Relaxed structures from a DFT study of the bcc Mo(110) / 7.2 Cl atoms per nm² / hcp Ru(0001) junction

They can include metastable forms and reference structures, such as a clean host or a free molecule. Learned potentials proposed many of the starting structures, and made any amorphous part.

One of the parted halves (Cl3Mo65), relaxed in r2SCAN with the first 28 atoms held:
68
Lattice="8.1493 0 0 1.434 11.8575 0 0 0 36" pbc="T T F"
Mo 1.506 0.423 6.5
Mo 4.519 1.27 6.5
Mo 7.532 2.117 6.5
Mo 2.396 2.964 6.5
Mo 5.409 3.811 6.5
Mo 8.422 4.658 6.5
Mo 3.285 5.505 6.5
Mo 6.298 6.352 6.5
Mo 1.162 7.199 6.5
Mo 4.175 8.046 6.5
Mo 7.187 8.893 6.5
Mo 2.051 9.74 6.5
Mo 5.064 10.587 6.5
Mo 8.077 11.434 6.5
Mo 0 0 8.745
Mo 3.013 0.847 8.745
Mo 6.026 1.694 8.745
Mo 0.889 2.541 8.745
Mo 3.902 3.388 8.745
Mo 6.915 4.235 8.745
Mo 1.779 5.082 8.745
Mo 4.792 5.929 8.745
Mo 7.805 6.776 8.745
Mo 2.668 7.623 8.745
Mo 5.681 8.47 8.745
Mo 8.694 9.317 8.745
Mo 3.558 10.164 8.745
Mo 6.57 11.011 8.745
Mo 1.483 0.418 10.999
Mo 4.493 1.263 10.987
Mo 7.519 2.122 10.973
Mo 2.385 2.952 10.984
Mo 5.396 3.808 10.973
Mo 8.419 4.661 10.985
Mo 3.281 5.51 10.975
Mo 6.306 6.354 10.995
Mo 1.172 7.194 10.975
Mo 4.187 8.045 10.994
Mo 7.209 8.894 10.996
Mo 2.056 9.739 11.009
Mo 5.067 10.59 11.017
Mo 8.064 11.435 11
Mo 6.059 1.677 13.195
Mo 0.921 2.513 13.247
Mo 3.889 3.361 13.212
Mo 6.93 4.227 13.229
Mo 1.794 5.057 13.174
Mo 4.788 5.903 13.223
Mo 5.691 8.5 13.232
Mo 8.685 9.355 13.162
Mo 3.557 10.205 13.202
Mo 6.573 11.012 13.233
Mo 1.467 11.855 13.222
Mo 3.04 0.834 13.266
Mo 7.801 6.792 13.273
Mo 2.667 7.644 13.272
Mo 4.244 8.023 15.239
Mo 7.386 1.886 15.272
Mo 3.208 5.461 15.322
Mo 6.141 6.438 15.321
Mo 1.193 7.02 15.317
Mo 4.595 1.425 15.439
Mo 2.33 3.02 15.392
Mo 5.416 3.739 15.355
Mo 8.405 4.639 15.423
Cl 6.389 0.359 16.893
Cl 2.816 1.405 17.165
Cl 6.67 4.881 17.277

One of the parted halves (Cl4Mo6Ru78), relaxed in r2SCAN with the first 30 atoms held:
88
Lattice="8.1493 0 0 1.434 11.8575 0 0 0 36" pbc="T T F"
Ru 0.33 2.344 26.394
Ru 3.047 2.344 26.394
Ru 5.763 2.344 26.394
Ru 1.704 4.715 26.394
Ru 4.42 4.715 26.394
Ru 7.136 4.715 26.394
Ru 3.077 7.087 26.394
Ru 5.793 7.087 26.394
Ru 8.51 7.087 26.394
Ru 1.734 9.458 26.394
Ru 4.45 9.458 26.394
Ru 7.167 9.458 26.394
Ru 3.107 11.83 26.394
Ru 5.824 11.83 26.394
Ru 8.54 11.83 26.394
Ru 1.686 1.55 28.516
Ru 4.402 1.55 28.516
Ru 7.119 1.55 28.516
Ru 3.059 3.922 28.516
Ru 5.775 3.922 28.516
Ru 8.492 3.922 28.516
Ru 1.716 6.293 28.516
Ru 4.432 6.293 28.516
Ru 7.149 6.293 28.516
Ru 3.089 8.665 28.516
Ru 5.806 8.665 28.516
Ru 8.522 8.665 28.516
Ru 1.746 11.036 28.516
Ru 4.463 11.036 28.516
Ru 7.179 11.036 28.516
Cl 1.558 3.09 15.968
Cl 7.025 6.488 16.026
Cl 4.586 1.352 16.291
Cl 1.908 8.381 16.286
Mo 1.725 4.66 17.948
Ru 0.314 2.414 17.964
Mo 2.993 2.351 17.955
Mo 5.903 2.421 17.985
Ru 4.402 4.798 18.023
Mo 7.083 4.834 17.969
Ru 5.775 7.126 18.025
Mo 3.103 7.174 18.004
Mo 8.599 7.239 17.954
Ru 1.702 1.509 19.967
Ru 4.424 1.502 20.032
Ru 7.128 1.509 19.998
Ru 3.064 3.906 19.998
Ru 5.771 3.924 20.032
Ru 8.486 3.94 19.995
Ru 1.725 6.292 20.01
Ru 3.09 8.699 20.017
Ru 5.801 8.702 20.027
Ru 8.523 8.703 19.987
Ru 4.432 6.273 20.083
Ru 7.145 6.29 20.06
Ru 1.747 11.02 20.083
Ru 4.467 11.022 20.091
Ru 7.182 11.013 20.089
Ru 3.043 2.332 22.144
Ru 5.77 2.338 22.149
Ru 3.083 7.094 22.14
Ru 8.514 7.104 22.148
Ru 1.727 9.446 22.141
Ru 4.458 9.448 22.136
Ru 7.157 9.45 22.148
Ru 3.109 11.818 22.138
Ru 5.823 11.809 22.143
Ru 8.54 11.811 22.146
Ru 0.328 2.336 22.17
Ru 1.698 4.704 22.165
Ru 4.411 4.711 22.213
Ru 7.151 4.707 22.164
Ru 5.794 7.122 22.175
Ru 1.689 1.546 24.267
Ru 4.403 1.546 24.275
Ru 7.118 1.546 24.269
Ru 3.057 3.919 24.287
Ru 5.779 3.919 24.296
Ru 8.494 3.922 24.292
Ru 1.715 6.291 24.282
Ru 4.434 6.292 24.293
Ru 7.153 6.291 24.288
Ru 3.085 8.664 24.286
Ru 5.804 8.664 24.29
Ru 8.526 8.662 24.287
Ru 1.749 11.033 24.276
Ru 4.463 11.037 24.275
Ru 7.18 11.037 24.274
